Relaxed structures from a DFT study of a Si dangling bond (backed by three C) near the interface of Al2O3 on 4H-SiC(0001)

They can include metastable forms and reference structures, such as a clean host or a free molecule. Learned potentials proposed many of the starting structures, and made any amorphous part.

A reaction's end (Al50C75H5O81Si75, net moment 1 μB), relaxed in HSE06:
286
Lattice="11.0974 0 0 -0.4268 11.0892 0 0.2194 0.2714 24.2736" pbc="T T T"
C 8.167 0.789 0.126
C 10.316 3.075 0.226
C 7.304 3.739 0.217
C 4.272 4.431 0.182
C 6.476 6.649 0.229
C 0.426 8.201 0.21
C 5.576 9.62 0.187
C 0.047 0.083 0.29
C 5.165 1.511 0.322
C 3.42 7.51 0.281
C 8.668 8.905 0.256
C 2.578 10.473 0.274
C 2.206 2.33 0.373
C 1.281 5.229 0.369
C 9.451 5.972 0.43
Si 6.475 0.258 0.809
Si 8.597 2.514 0.796
Si 5.598 3.264 0.85
Si 4.729 6.185 0.772
Si 6.884 8.394 0.797
Si 0.45 1.833 0.885
Si 7.722 5.442 0.907
Si 1.693 7.009 0.87
Si 3.911 9.204 0.908
Si 0.865 9.892 0.887
Si 8.991 10.674 0.859
Si 3.48 1.066 0.988
Si 2.626 4.049 1.004
Si 9.904 7.694 0.992
Si 10.697 4.734 1.057
C 6.461 0.292 2.727
C 8.592 2.517 2.726
C 4.728 6.221 2.708
C 6.899 8.434 2.715
C 3.465 1.054 2.83
C 0.484 1.799 2.779
C 5.595 3.265 2.753
C 2.61 4.021 2.849
C 7.725 5.466 2.791
C 1.742 6.963 2.776
C 9.874 7.702 2.845
C 3.882 9.201 2.78
C 0.907 9.92 2.777
C 9.015 10.663 2.757
C 10.711 4.737 2.887
Si 1.749 0.554 3.419
Si 9.862 1.299 3.394
Si 6.885 2.024 3.366
Si 3.906 2.785 3.436
Si 8.989 4.23 3.433
Si 6.011 4.992 3.389
Si 3.039 5.756 3.416
Si 8.153 7.2 3.408
Si 5.178 7.944 3.358
Si 2.179 8.687 3.412
Si 10.293 9.437 3.418
Si 7.309 10.158 3.378
Si 4.337 10.907 3.415
Si 0.903 3.506 3.461
Si 0.054 6.474 3.462
C 1.755 0.554 5.306
C 9.866 1.3 5.293
C 6.878 2.028 5.273
C 3.898 2.777 5.317
C 0.907 3.507 5.335
C 9.002 4.243 5.318
C 6.016 4.995 5.286
C 3.04 5.741 5.307
C 0.053 6.47 5.335
C 8.154 7.209 5.298
C 5.173 7.947 5.268
C 2.184 8.685 5.304
C 10.295 9.437 5.305
C 7.306 10.161 5.277
C 4.323 10.906 5.3
Si 6.457 0.304 5.912
Si 3.466 1.047 5.925
Si 0.476 1.782 5.936
Si 8.576 2.521 5.926
Si 5.61 3.269 5.917
Si 2.616 4.012 5.936
Si 10.716 4.741 5.944
Si 7.724 5.485 5.922
Si 4.747 6.23 5.921
Si 1.76 6.963 5.944
Si 9.863 7.709 5.926
Si 6.874 8.441 5.915
Si 3.896 9.178 5.919
Si 0.906 9.916 5.93
Si 9.008 10.664 5.917
C 6.447 0.302 7.797
C 3.466 1.049 7.807
C 0.482 1.78 7.819
C 8.572 2.523 7.814
C 5.615 3.274 7.804
C 2.616 4.008 7.821
C 10.718 4.74 7.825
C 7.736 5.491 7.803
C 4.749 6.229 7.81
C 1.76 6.954 7.826
C 9.865 7.711 7.802
C 6.872 8.443 7.801
C 3.891 9.181 7.813
C 0.911 9.909 7.813
C 9.008 10.665 7.801
Si 8.141 0.795 8.437
Si 5.178 1.546 8.422
Si 2.194 2.281 8.446
Si 10.284 3.006 8.434
Si 4.329 4.5 8.433
Si 9.44 5.992 8.442
Si 6.461 6.717 8.447
Si 3.465 7.457 8.447
Si 0.475 8.183 8.448
Si 8.579 8.938 8.433
Si 10.725 11.137 8.432
Si 7.314 3.783 8.455
Si 1.33 5.229 8.459
Si 5.598 9.669 8.454
Si 2.612 10.418 8.45
C 8.118 0.789 10.333
C 5.178 1.558 10.294
C 10.271 2.992 10.312
C 4.329 4.487 10.329
C 9.458 6.009 10.313
C 6.473 6.715 10.332
C 3.45 7.456 10.345
C 0.483 8.17 10.34
C 8.576 8.946 10.308
C 10.73 11.122 10.313
C 2.2 2.287 10.354
C 7.324 3.807 10.371
C 1.328 5.211 10.364
C 5.587 9.662 10.358
C 2.611 10.432 10.355
Si 0.475 1.768 10.896
Si 8.556 2.51 10.896
Si 5.625 3.272 10.92
Si 2.626 4.01 10.946
Si 10.686 4.731 10.938
Si 4.763 6.227 10.915
Si 0.908 9.887 10.95
Si 9 10.664 10.9
Si 6.404 0.301 10.975
Si 3.491 1.073 10.956
Si 7.787 5.554 11.034
Si 1.751 6.928 10.963
Si 9.858 7.732 10.955
Si 6.879 8.434 10.988
Si 3.879 9.175 10.954
H 0.5 1.721 12.37
O 10.568 4.66 12.52
O 9.079 10.743 12.533
O 6.176 0.353 12.605
O 3.635 1.164 12.634
O 8.438 2.449 12.559
O 5.614 3.198 12.593
O 2.785 4.023 12.626
O 1.832 6.883 12.624
O 9.752 7.91 12.608
O 6.933 8.314 12.584
O 3.76 9.266 12.604
O 0.886 9.686 12.594
O 7.995 5.733 12.659
Al 8.121 7.441 13.547
Al 4.247 10.834 13.471
Al 4.026 2.906 13.553
H 5.33 6.472 13.603
Al 9.563 1.04 13.748
Al 6.907 2.364 13.748
Al 9.368 4.082 13.662
Al 1.998 8.483 13.674
Al 10.163 9.444 13.681
Al 2.543 5.408 13.939
O 10.332 2.605 14.134
H 5.446 6.669 14.313
O 10.474 11.118 14.411
O 7.956 1.03 14.599
O 5.142 1.952 14.634
O 7.744 3.775 14.582
O 8.698 8.923 14.611
O 2.716 10.132 14.596
O 3.911 4.369 14.739
O 2.837 7.072 14.732
O 0.472 8.783 14.775
O 2.019 1.657 14.892
Al 1.084 11.033 14.877
O 1.261 4.536 14.962
Al 0.704 2.785 15.065
O 9.779 5.195 15.057
O 5.142 10.475 15.139
O 7.682 6.827 15.247
Al 7.982 5.138 15.716
Al 6.681 11.186 15.777
Al 0.144 5.477 15.987
Al 3.812 9.616 16.063
Al 4.738 1.372 16.241
Al 8.162 8.394 16.218
Al 4.433 4.381 16.42
Al 2.825 7.16 16.487
O 10.953 2.387 16.643
O 0.958 6.891 16.627
Al 0.37 8.622 16.602
O 0.578 10.67 16.627
O 6.218 4.372 16.761
O 4.521 8.004 16.819
O 2.302 8.88 16.849
O 6.397 1.383 16.892
O 7.365 10.019 16.894
O 3.465 11.119 17.026
O 4.045 2.764 17.139
O 9.706 8.472 17.156
O 8.889 5.068 17.322
O 3.244 5.531 17.266
Al 0.231 0.941 17.569
O 0.348 4.698 17.642
Al 6.844 2.948 17.695
O 7.287 7.453 17.711
Al 10.036 3.567 17.758
Al 1.916 10.437 17.86
O 8.525 2.629 18.093
Al 5.624 7.782 18.198
O 1.84 1.09 18.387
Al 1.879 5.162 18.42
Al 8.632 6.479 18.361
O 9.653 11.227 18.547
Al 3.274 2.104 18.581
O 0.579 9.065 18.633
Al 7.124 10.312 18.681
O 5.544 9.481 18.886
Al 9.896 9.071 18.98
O 10.627 2.618 19.243
O 2.373 3.547 19.208
O 2.701 9.985 19.348
Al 9.145 1.459 19.403
O 6.159 3.46 19.363
O 9.812 7.24 19.42
O 4.597 1.183 19.486
O 5.356 6.461 19.514
O 7.368 0.81 19.55
O 8.19 9.307 19.616
O 1.694 6.428 19.686
Al 4.308 10.463 19.677
O 8.126 5.515 19.767
Al 1.778 8.419 19.844
Al 6.47 5.117 19.947
Al 1.006 2.836 20.123
Al 5.915 2.05 20.457
O 3.371 8.12 20.622
Al 9.425 6.293 20.925
O 10.204 9.696 20.968
O 1.513 1.368 21.056
Al 4.426 6.887 21.061
O 9.611 1.154 21.205
O 0.677 4.178 21.2
Al 1.504 5.81 21.43
Al 8.512 9.188 21.415
O 4.507 10.318 21.441
Al 11.148 0.261 21.501
O 1.366 9.092 21.528
O 4.418 2.553 21.613
O 3.422 5.468 21.61
O 11.02 6.844 21.733
O 8.277 7.4 21.714
O 7.202 2.339 21.793
O 6.443 5.146 21.784
O 5.724 7.872 21.859
O 9.243 4.698 22.018
Al 3.024 9.327 22.049
O 7.26 10.357 21.974
Al 2.982 1.443 22.137
Al 8.253 0.94 22.385
Al 7.655 3.957 22.523
Al -0.014 8.529 22.531
Al 5.745 9.59 22.496
Al 3.94 4.064 22.625
Al 6.883 6.783 22.574
Al 10.836 4.221 22.743
O 2.757 10.963 23.048
O 3.532 8.059 23.145
O 9.352 9.141 23.132
O 0.378 0.339 23.152
O 2.608 2.815 23.192
O 1.224 5.266 23.23
H 5.359 1.778 23.502
H 9.722 6.291 23.616

A reaction's end (Al50C75H5O81Si75, net moment 1 μB), relaxed in HSE06:
286
Lattice="11.0974 0 0 -0.4268 11.0892 0 0.2194 0.2714 24.2736" pbc="T T T"
C 8.167 0.79 0.123
C 10.316 3.076 0.222
C 7.304 3.74 0.214
C 4.272 4.432 0.179
C 6.475 6.649 0.225
C 0.427 8.202 0.205
C 5.576 9.621 0.182
C 0.047 0.084 0.287
C 5.164 1.511 0.318
C 3.42 7.511 0.275
C 8.668 8.906 0.252
C 2.578 10.473 0.272
C 2.205 2.331 0.37
C 1.281 5.229 0.365
C 9.45 5.972 0.427
Si 6.475 0.259 0.806
Si 8.597 2.514 0.793
Si 5.598 3.264 0.846
Si 4.729 6.185 0.768
Si 6.884 8.395 0.793
Si 0.45 1.834 0.882
Si 7.721 5.443 0.904
Si 1.693 7.009 0.866
Si 3.911 9.204 0.903
Si 0.864 9.893 0.884
Si 8.991 10.674 0.856
Si 3.48 1.066 0.985
Si 2.626 4.049 1.002
Si 9.904 7.694 0.987
Si 10.697 4.734 1.053
C 6.461 0.291 2.724
C 8.592 2.516 2.723
C 4.727 6.22 2.705
C 6.898 8.433 2.712
C 3.464 1.053 2.827
C 0.483 1.798 2.775
C 5.595 3.265 2.75
C 2.609 4.02 2.846
C 7.724 5.466 2.788
C 1.742 6.962 2.772
C 9.873 7.701 2.841
C 3.882 9.2 2.776
C 0.906 9.92 2.774
C 9.014 10.662 2.753
C 10.71 4.736 2.883
Si 1.747 0.553 3.416
Si 9.861 1.298 3.391
Si 6.884 2.023 3.363
Si 3.904 2.785 3.433
Si 8.988 4.229 3.43
Si 6.009 4.992 3.386
Si 3.038 5.755 3.413
Si 8.152 7.199 3.405
Si 5.177 7.943 3.355
Si 2.179 8.686 3.408
Si 10.291 9.436 3.415
Si 7.308 10.157 3.375
Si 4.336 10.906 3.411
Si 0.902 3.506 3.458
Si 0.053 6.474 3.458
C 1.753 0.552 5.302
C 9.864 1.298 5.29
C 6.876 2.026 5.27
C 3.896 2.775 5.314
C 0.906 3.506 5.332
C 9 4.241 5.314
C 6.014 4.994 5.283
C 3.038 5.739 5.305
C 0.052 6.469 5.332
C 8.152 7.207 5.295
C 5.171 7.945 5.265
C 2.183 8.684 5.3
C 10.293 9.435 5.301
C 7.304 10.159 5.274
C 4.321 10.903 5.296
Si 6.455 0.301 5.909
Si 3.464 1.045 5.921
Si 0.474 1.78 5.932
Si 8.574 2.519 5.922
Si 5.608 3.268 5.915
Si 2.615 4.01 5.934
Si 10.714 4.739 5.94
Si 7.722 5.483 5.919
Si 4.746 6.228 5.92
Si 1.759 6.962 5.941
Si 9.861 7.707 5.923
Si 6.872 8.439 5.913
Si 3.894 9.176 5.917
Si 0.904 9.915 5.927
Si 9.006 10.661 5.913
C 6.444 0.298 7.793
C 3.463 1.046 7.802
C 0.479 1.777 7.814
C 8.57 2.52 7.81
C 5.611 3.271 7.801
C 2.615 4.005 7.818
C 10.715 4.737 7.821
C 7.733 5.489 7.8
C 4.747 6.227 7.808
C 1.758 6.952 7.823
C 9.862 7.709 7.799
C 6.869 8.439 7.8
C 3.888 9.177 7.811
C 0.908 9.906 7.809
C 9.005 10.661 7.798
Si 8.139 0.791 8.433
Si 5.176 1.542 8.417
Si 2.191 2.278 8.441
Si 10.281 3.004 8.43
Si 4.327 4.498 8.434
Si 9.437 5.989 8.438
Si 6.458 6.713 8.448
Si 3.463 7.453 8.449
Si 0.472 8.18 8.445
Si 8.575 8.934 8.432
Si 2.609 10.415 8.445
Si 10.721 11.134 8.428
Si 7.312 3.78 8.451
Si 1.328 5.226 8.455
Si 5.595 9.664 8.453
C 8.116 0.784 10.327
C 5.175 1.555 10.287
C 2.196 2.283 10.348
C 10.268 2.988 10.308
C 4.328 4.491 10.327
C 9.455 6.005 10.308
C 6.463 6.707 10.331
C 3.453 7.447 10.345
C 0.481 8.166 10.337
C 8.57 8.941 10.308
C 2.608 10.428 10.349
C 10.726 11.119 10.309
C 7.322 3.802 10.366
C 1.325 5.208 10.359
C 5.583 9.657 10.358
Si 3.488 1.07 10.949
Si 0.472 1.764 10.891
Si 8.553 2.505 10.89
Si 5.622 3.269 10.913
Si 2.624 4.007 10.938
Si 10.683 4.728 10.933
Si 4.761 6.223 10.935
Si 3.874 9.17 10.95
Si 0.904 9.884 10.943
Si 8.995 10.658 10.898
Si 6.4 0.297 10.97
Si 7.784 5.549 11.026
Si 1.75 6.924 10.96
Si 9.855 7.727 10.951
Si 6.872 8.425 10.989
H 0.496 1.718 12.366
H 4.732 6.196 12.426
O 10.566 4.661 12.515
O 9.074 10.736 12.532
O 6.174 0.35 12.599
O 3.633 1.163 12.626
O 8.437 2.437 12.552
O 5.612 3.193 12.585
O 2.779 4.02 12.617
O 1.833 6.88 12.622
O 9.746 7.904 12.604
O 6.911 8.29 12.587
O 3.749 9.263 12.601
O 0.885 9.686 12.586
O 7.993 5.723 12.653
Al 4.02 2.9 13.542
Al 8.114 7.428 13.543
Al 4.246 10.835 13.469
Al 9.56 1.045 13.741
Al 6.907 2.36 13.74
Al 9.363 4.095 13.659
Al 2.012 8.495 13.661
Al 10.162 9.44 13.677
Al 2.546 5.414 13.926
O 10.327 2.613 14.13
O 10.468 11.118 14.405
O 7.955 1.027 14.594
O 5.142 1.946 14.623
O 7.743 3.773 14.57
O 8.7 8.897 14.609
O 2.718 10.147 14.588
O 3.914 4.367 14.72
O 2.873 7.082 14.718
O 0.479 8.793 14.768
O 2.015 1.665 14.877
Al 1.08 11.04 14.869
O 1.259 4.548 14.95
Al 0.703 2.797 15.054
O 9.769 5.213 15.05
O 5.149 10.462 15.126
O 7.632 6.814 15.234
H 5.338 6.273 15.482
Al 7.962 5.125 15.725
Al 6.678 11.183 15.77
Al 0.141 5.488 15.979
Al 3.813 9.635 16.057
Al 4.741 1.402 16.241
Al 8.154 8.389 16.217
Al 4.473 4.437 16.396
Al 2.834 7.171 16.477
O 10.958 2.399 16.636
O 0.967 6.9 16.608
Al 0.374 8.629 16.596
O 0.579 10.684 16.623
O 6.267 4.357 16.761
O 4.521 8.036 16.833
O 2.304 8.895 16.837
O 6.4 1.379 16.889
O 7.366 10.018 16.889
O 3.467 11.142 17.013
O 4.069 2.804 17.133
O 9.706 8.468 17.15
O 8.905 5.077 17.318
O 3.251 5.55 17.264
Al 0.238 0.957 17.568
O 0.358 4.71 17.636
Al 6.856 2.932 17.706
O 7.289 7.453 17.707
Al 10.047 3.577 17.755
Al 1.922 10.453 17.851
O 8.54 2.633 18.093
Al 5.629 7.794 18.205
O 1.852 1.109 18.377
Al 1.888 5.172 18.413
Al 8.642 6.486 18.357
O 9.663 11.232 18.544
Al 3.287 2.127 18.566
O 0.583 9.071 18.623
Al 7.13 10.321 18.676
O 5.552 9.492 18.892
Al 9.901 9.076 18.974
O 10.642 2.619 19.235
O 2.384 3.561 19.205
O 2.704 9.995 19.338
Al 9.155 1.464 19.4
O 6.166 3.464 19.366
O 9.817 7.247 19.42
O 7.377 0.82 19.542
O 4.604 1.194 19.479
O 5.362 6.467 19.514
O 8.195 9.313 19.61
O 1.698 6.437 19.683
Al 4.311 10.474 19.674
O 8.133 5.52 19.762
Al 1.784 8.426 19.835
Al 6.477 5.123 19.944
Al 1.019 2.84 20.116
Al 5.913 2.059 20.461
O 3.379 8.131 20.612
Al 9.428 6.298 20.923
O 10.208 9.702 20.966
O 1.517 1.371 21.052
Al 4.427 6.893 21.059
O 9.615 1.162 21.203
O 0.681 4.181 21.195
Al 1.504 5.815 21.426
Al 8.515 9.193 21.41
O 4.507 10.328 21.439
Al 11.151 0.267 21.497
O 1.37 9.092 21.52
O 4.418 2.558 21.612
O 3.423 5.474 21.607
O 11.021 6.847 21.732
O 8.278 7.405 21.71
O 7.203 2.342 21.792
O 6.448 5.151 21.781
O 5.726 7.878 21.857
O 9.246 4.7 22.015
Al 3.026 9.331 22.045
O 7.263 10.362 21.968
Al 2.984 1.444 22.134
Al 8.256 0.945 22.381
Al 7.657 3.961 22.521
Al -0.012 8.533 22.525
Al 5.748 9.597 22.491
Al 3.938 4.068 22.623
Al 6.885 6.788 22.571
Al 10.839 4.22 22.738
O 2.757 10.964 23.046
O 0.38 0.34 23.149
O 3.53 8.058 23.139
O 9.353 9.144 23.128
O 2.608 2.817 23.189
O 1.226 5.266 23.226
H 5.359 1.779 23.499
H 9.721 6.291 23.613
